Relaxed structures from a DFT study of the reaction N-H* + SiCl4 → N-SiCl3* + HCl (first ligand exchange) on β-Si3N4(0001) with 6.0 NH2 and 6.0 NH per nm²

They can include metastable forms and reference structures, such as a clean host or a free molecule. Learned potentials proposed many of the starting structures, and made any amorphous part.

A slab (Cl3H44N69Si46), relaxed in r2SCAN+rVV10 with the first 60 atoms held:
162
Lattice="13.1581 0 0 -6.5791 11.3953 0 0 0 27.5" pbc="T T F"
H 10.907 0.976 6
H 6.859 1.361 6
H 1.971 1.461 6
H 4.328 4.775 6
H 0.28 5.159 6
H 8.55 5.26 6
H -2.251 8.573 6
H 6.859 8.958 6
H 1.971 9.058 6
H 4.546 1.866 6.36
H -0.657 2.727 6.36
H 9.269 3.005 6.359
H -2.033 5.664 6.36
H 5.922 6.525 6.36
H 2.689 6.803 6.359
H 4.546 9.463 6.36
H -0.657 10.323 6.36
H -3.89 10.602 6.359
N 8.772 0 7.197
Si 10.487 0.212 7.197
Si 7.731 1.379 7.197
Si 1.52 2.207 7.197
N -0.203 2.392 7.197
N 4.609 2.426 7.197
N 8.752 2.779 7.197
N 2.193 3.798 7.197
Si 3.908 4.011 7.197
Si 1.152 5.177 7.197
Si 8.099 6.006 7.197
N -1.97 6.225 7.197
N 6.376 6.191 7.197
N 2.173 6.577 7.197
N -4.386 7.597 7.197
Si -2.672 7.809 7.197
Si 7.731 8.975 7.197
Si 1.52 9.804 7.197
N -0.203 9.989 7.197
N 4.609 10.023 7.197
N -4.406 10.375 7.197
N 4.386 0 8.649
N 10.985 1.02 8.649
N 1.97 1.372 8.649
N 6.783 1.406 8.649
Si 5.059 1.591 8.649
Si -1.152 2.42 8.649
Si 9.251 3.586 8.649
N -2.193 3.799 8.649
N 4.406 4.818 8.649
N 0.203 5.205 8.649
N 8.549 5.171 8.649
Si -1.52 5.389 8.649
Si 5.427 6.218 8.649
Si 2.672 7.384 8.649
N 4.386 7.597 8.649
N -2.173 8.617 8.649
N 1.97 8.969 8.649
N 6.782 9.003 8.649
Si 5.059 9.188 8.649
Si -1.152 10.017 8.649
Si -3.908 11.183 8.649
Si 10.492 0.201 10.103
Si 7.738 1.391 10.103
Si 1.505 2.208 10.102
N -0.22 2.392 10.095
N 4.618 2.414 10.094
N 8.761 2.791 10.094
N 2.192 3.799 10.13
Si 3.914 3.998 10.101
Si 1.158 5.188 10.102
Si 8.087 6.006 10.102
N -1.961 6.212 10.095
N 6.362 6.19 10.093
N 2.182 6.59 10.094
N -4.386 7.597 10.129
Si -2.665 7.797 10.102
Si 7.739 8.987 10.102
Si 1.504 9.803 10.103
N -0.22 9.988 10.095
N 4.615 10.009 10.096
N -4.4 10.39 10.094
N 2.192 11.392 10.134
Si 2.676 7.399 11.547
N 4.381 0.003 11.642
N 10.988 1 11.559
N 1.95 1.379 11.557
N 6.796 1.422 11.556
Si 5.077 1.587 11.555
Si -1.164 2.408 11.558
Si 9.247 3.602 11.557
N -2.192 3.799 11.648
N 4.411 4.801 11.555
N 0.218 5.228 11.559
N 8.532 5.175 11.556
Si -1.505 5.387 11.558
Si 5.421 6.203 11.555
N 4.391 7.597 11.647
N -2.169 8.6 11.556
N 1.942 8.967 11.565
N 6.797 9.017 11.556
Si 5.08 9.184 11.554
Si -1.171 10.009 11.552
Si -3.916 11.201 11.556
N -0.156 2.425 12.937
N 4.565 2.45 12.937
N 8.753 2.725 12.937
N 6.425 6.218 12.937
N -2.016 6.254 12.937
N 2.206 6.514 12.946
N -0.168 10.038 12.933
N 4.558 10.05 12.933
N -4.407 10.326 12.938
Si 10.476 0.231 13.027
Si 7.717 1.37 13.027
Si 1.537 2.21 13.022
Si 3.902 4.018 13.017
Si 1.143 5.156 13.022
Si 8.12 6.007 13.021
Si -2.681 7.827 13.023
Si 7.725 8.962 13.022
Si 1.519 9.831 13.011
N 8.769 0.002 13.188
N 2.196 3.8 13.179
N -4.386 7.598 13.181
H 4.158 1.817 13.625
H 9.502 2.69 13.628
H -0.504 3.086 13.631
H -2.419 5.623 13.628
H 3.018 6.359 13.552
H 6.083 6.895 13.618
H -3.653 10.286 13.624
H -0.517 10.708 13.618
H 4.241 9.414 13.658
H 1.889 7.868 14.057
N 10.919 1.124 14.431
N 6.719 1.296 14.427
N 2.101 1.384 14.429
N 4.33 4.939 14.412
N 0.152 5.114 14.431
N 8.679 5.178 14.428
N -2.242 8.729 14.428
N 1.955 8.858 14.384
N 6.727 8.891 14.43
H 1.79 0.435 14.576
H 11.897 1.328 14.574
H 6.059 2.041 14.59
H 8.363 4.232 14.58
H 5.301 5.164 14.565
H -0.504 5.872 14.56
H -1.261 8.91 14.585
H 6.099 9.659 14.614
H 10.469 0.82 15.284
H 7.185 1.007 15.275
H 2.06 1.923 15.282
H 3.862 4.685 15.271
H 0.658 4.935 15.288
H 8.652 5.719 15.281
H -2.687 8.418 15.281
H 7.204 8.604 15.273
Si 2.075 8.934 16.037
Cl 3.765 7.98 16.695
Cl 2.146 10.847 16.764
Cl 0.51 8.006 16.99

A slab (Cl3H44N69Si46), relaxed in r2SCAN+rVV10 with the first 60 atoms held:
162
Lattice="13.1581 0 0 -6.5791 11.3953 0 0 0 27.5" pbc="T T F"
H 10.907 0.976 6
H 6.859 1.361 6
H 1.971 1.461 6
H 4.328 4.775 6
H 0.28 5.159 6
H 8.55 5.26 6
H -2.251 8.573 6
H 6.859 8.958 6
H 1.971 9.058 6
H 4.546 1.866 6.36
H -0.657 2.727 6.36
H 9.268 3.005 6.359
H -2.033 5.664 6.36
H 5.922 6.525 6.36
H 2.69 6.803 6.359
H 4.546 9.463 6.36
H -0.657 10.323 6.36
H -3.89 10.602 6.359
N 8.772 0 7.197
Si 10.487 0.212 7.197
Si 7.731 1.378 7.197
Si 1.52 2.207 7.197
N -0.203 2.392 7.197
N 4.609 2.426 7.197
N 8.752 2.779 7.197
N 2.193 3.798 7.197
Si 3.908 4.011 7.197
Si 1.152 5.177 7.197
Si 8.099 6.006 7.197
N -1.97 6.225 7.197
N 6.376 6.19 7.197
N 2.173 6.577 7.197
N -4.386 7.597 7.197
Si -2.672 7.809 7.197
Si 7.731 8.975 7.197
Si 1.52 9.804 7.197
N -0.203 9.989 7.197
N 4.609 10.023 7.197
N -4.406 10.375 7.197
N 4.386 0 8.649
N 10.985 1.02 8.649
N 1.97 1.372 8.649
N 6.782 1.406 8.649
Si 5.059 1.591 8.649
Si -1.152 2.42 8.649
Si 9.251 3.586 8.649
N -2.193 3.798 8.649
N 4.406 4.818 8.649
N 0.203 5.205 8.649
N 8.549 5.171 8.649
Si -1.52 5.39 8.649
Si 5.427 6.218 8.649
Si 2.672 7.384 8.649
N 4.386 7.597 8.649
N -2.173 8.617 8.649
N 1.97 8.969 8.649
N 6.782 9.003 8.649
Si 5.059 9.188 8.649
Si -1.152 10.017 8.649
Si -3.908 11.183 8.649
Si 10.492 0.201 10.103
Si 7.738 1.391 10.104
Si 1.505 2.208 10.102
N -0.22 2.391 10.095
N 4.619 2.414 10.095
N 8.761 2.791 10.094
N 2.192 3.799 10.131
Si 3.914 3.998 10.101
Si 1.158 5.188 10.101
Si 8.087 6.007 10.102
N -1.962 6.213 10.094
N 6.361 6.191 10.093
N 2.183 6.589 10.093
N -4.386 7.598 10.13
Si -2.665 7.798 10.103
Si 7.738 8.987 10.103
Si 1.504 9.803 10.102
N -0.22 9.988 10.096
N 4.615 10.009 10.097
N -4.4 10.39 10.095
N 2.192 11.392 10.137
Si 2.676 7.397 11.548
N 4.383 0.003 11.645
N 10.986 1.002 11.557
N 1.952 1.378 11.556
N 6.797 1.419 11.558
Si 5.078 1.587 11.556
Si -1.164 2.409 11.557
Si 9.247 3.602 11.556
N -2.193 3.8 11.647
N 4.41 4.803 11.555
N 0.216 5.227 11.556
N 8.532 5.175 11.556
Si -1.507 5.388 11.557
Si 5.421 6.205 11.555
N -2.168 8.601 11.558
N 1.944 8.966 11.563
N 6.796 9.017 11.557
Si 5.078 9.187 11.557
Si -1.169 10.009 11.555
Si -3.915 11.2 11.557
N 4.391 7.598 11.65
N -0.153 2.428 12.933
N 4.566 2.453 12.937
N 8.755 2.724 12.935
N 6.425 6.217 12.937
N -2.019 6.254 12.936
N 2.203 6.509 12.943
N -0.164 10.037 12.936
N 4.559 10.058 12.936
N -4.408 10.325 12.939
Si 10.476 0.238 13.03
Si 7.718 1.371 13.031
Si 1.539 2.209 13.021
Si 3.902 4.02 13.017
Si 1.141 5.153 13.018
Si 8.12 6.007 13.021
Si -2.682 7.828 13.025
Si 7.723 8.962 13.023
Si 1.524 9.824 13.01
N 8.769 -0.001 13.208
N 2.197 3.8 13.178
N -4.387 7.598 13.183
H 4.163 1.821 13.627
H 9.506 2.685 13.623
H -0.496 3.098 13.621
H -2.429 5.621 13.623
H 3.012 6.357 13.553
H 6.082 6.892 13.62
H -3.654 10.285 13.624
H -0.509 10.71 13.62
H 4.249 9.426 13.667
H 1.89 7.847 14.072
N 10.916 1.16 14.416
N 6.718 1.311 14.427
N 2.1 1.383 14.428
N 4.329 4.942 14.413
N 0.14 5.1 14.421
N 8.681 5.177 14.426
N -2.245 8.731 14.428
N 1.963 8.84 14.377
N 6.723 8.891 14.431
H 11.896 1.37 14.543
H -0.524 5.853 14.539
H 1.788 0.433 14.573
H 6.061 2.059 14.589
H 8.37 4.228 14.575
H 5.304 5.152 14.57
H -1.272 8.948 14.584
H 6.099 9.662 14.618
H 10.494 0.842 15.277
H 7.158 0.997 15.279
H 2.051 1.922 15.281
H 3.856 4.688 15.268
H 0.65 4.94 15.28
H 8.654 5.715 15.281
H -2.695 8.438 15.284
H 7.204 8.606 15.273
Si 2.035 9.023 16.024
Cl 3.737 9.96 16.69
Cl 0.478 10.102 16.813
Cl 2.014 7.178 16.912

A slab (Cl3H44N69Si46), relaxed in r2SCAN+rVV10 with the first 60 atoms held:
162
Lattice="13.1581 0 0 -6.5791 11.3953 0 0 0 27.5" pbc="T T F"
H 10.907 0.976 6
H 6.859 1.361 6
H 1.971 1.461 6
H 4.328 4.775 6
H 0.28 5.159 6
H 8.55 5.26 6
H -2.251 8.573 6
H 6.859 8.958 6
H 1.971 9.058 6
H 4.546 1.866 6.36
H -0.657 2.727 6.36
H 9.269 3.005 6.359
H -2.033 5.664 6.36
H 5.922 6.525 6.36
H 2.689 6.803 6.359
H 4.546 9.463 6.36
H -0.657 10.323 6.36
H -3.89 10.602 6.359
N 8.772 0 7.197
Si 10.487 0.212 7.197
Si 7.731 1.379 7.197
Si 1.52 2.207 7.197
N -0.203 2.392 7.197
N 4.609 2.426 7.197
N 8.752 2.779 7.197
N 2.193 3.798 7.197
Si 3.908 4.011 7.197
Si 1.152 5.177 7.197
Si 8.099 6.006 7.197
N -1.97 6.225 7.197
N 6.376 6.191 7.197
N 2.173 6.577 7.197
N -4.386 7.597 7.197
Si -2.672 7.809 7.197
Si 7.731 8.975 7.197
Si 1.52 9.804 7.197
N -0.203 9.989 7.197
N 4.609 10.023 7.197
N -4.406 10.375 7.197
N 4.386 0 8.649
N 10.985 1.02 8.649
N 1.97 1.372 8.649
N 6.783 1.406 8.649
Si 5.059 1.591 8.649
Si -1.152 2.42 8.649
Si 9.251 3.586 8.649
N -2.193 3.799 8.649
N 4.406 4.818 8.649
N 0.203 5.205 8.649
N 8.549 5.171 8.649
Si -1.52 5.389 8.649
Si 5.427 6.218 8.649
Si 2.672 7.384 8.649
N 4.386 7.597 8.649
N -2.173 8.617 8.649
N 1.97 8.969 8.649
N 6.782 9.003 8.649
Si 5.059 9.188 8.649
Si -1.152 10.017 8.649
Si -3.908 11.183 8.649
Si 10.492 0.201 10.103
Si 7.738 1.391 10.104
Si 1.505 2.208 10.102
N -0.22 2.391 10.095
N 4.619 2.414 10.095
N 8.761 2.791 10.094
N 2.193 3.799 10.13
Si 3.914 3.998 10.101
Si 1.158 5.187 10.101
Si 8.087 6.007 10.102
N -1.961 6.213 10.094
N 6.361 6.19 10.093
N 2.182 6.589 10.093
N -4.385 7.598 10.13
Si -2.665 7.798 10.103
Si 7.739 8.987 10.102
Si 1.503 9.803 10.102
N -0.22 9.988 10.095
N 4.615 10.009 10.096
N -4.399 10.39 10.094
N 2.192 11.392 10.137
Si 2.676 7.397 11.548
N 4.383 0.003 11.645
N 10.986 1.002 11.558
N 1.952 1.378 11.555
N 6.798 1.419 11.558
Si 5.078 1.587 11.556
Si -1.164 2.408 11.557
Si 9.247 3.602 11.556
N -2.192 3.799 11.647
N 4.41 4.803 11.554
N 0.216 5.226 11.556
N 8.532 5.175 11.555
Si -1.506 5.387 11.556
Si 5.421 6.205 11.555
N 4.391 7.598 11.65
N -2.167 8.601 11.557
N 1.944 8.966 11.562
N 6.796 9.018 11.557
Si 5.079 9.187 11.557
Si -1.169 10.009 11.555
Si -3.915 11.2 11.556
N -0.153 2.427 12.933
N 4.566 2.453 12.936
N 8.755 2.724 12.935
N 6.426 6.217 12.936
N -2.019 6.254 12.936
N 2.203 6.509 12.943
N -0.164 10.037 12.936
N 4.558 10.057 12.936
N -4.409 10.325 12.938
Si 10.476 0.238 13.03
Si 7.718 1.371 13.031
Si 1.539 2.209 13.02
Si 3.902 4.02 13.017
Si 1.14 5.152 13.018
Si 8.121 6.007 13.021
Si -2.681 7.828 13.025
Si 7.724 8.962 13.023
Si 1.523 9.824 13.01
N 8.769 -0.001 13.209
N 2.197 3.799 13.178
N -4.386 7.599 13.183
H 4.163 1.82 13.627
H 9.505 2.687 13.624
H -0.497 3.095 13.622
H -2.427 5.621 13.623
H 3.013 6.355 13.553
H 6.084 6.893 13.619
H -3.657 10.29 13.625
H -0.509 10.71 13.62
H 4.242 9.424 13.664
H 1.889 7.846 14.07
N 10.916 1.158 14.417
N 6.717 1.311 14.427
N 2.1 1.383 14.429
N 4.33 4.944 14.411
N 0.14 5.1 14.421
N 8.682 5.178 14.427
N -2.244 8.729 14.429
N 1.963 8.839 14.376
N 6.723 8.888 14.429
H 11.896 1.365 14.546
H -0.522 5.853 14.539
H 1.783 0.436 14.578
H 6.062 2.06 14.588
H 8.369 4.231 14.581
H 5.304 5.158 14.564
H -1.27 8.943 14.588
H 6.093 9.654 14.616
H 10.493 0.839 15.277
H 7.157 0.997 15.279
H 2.057 1.925 15.28
H 3.86 4.689 15.269
H 0.65 4.938 15.279
H 8.663 5.719 15.279
H -2.697 8.437 15.283
H 7.199 8.598 15.272
Si 2.048 9.021 16.023
Cl 3.77 9.93 16.677
Cl 0.515 10.127 16.821
Cl 2.003 7.177 16.912
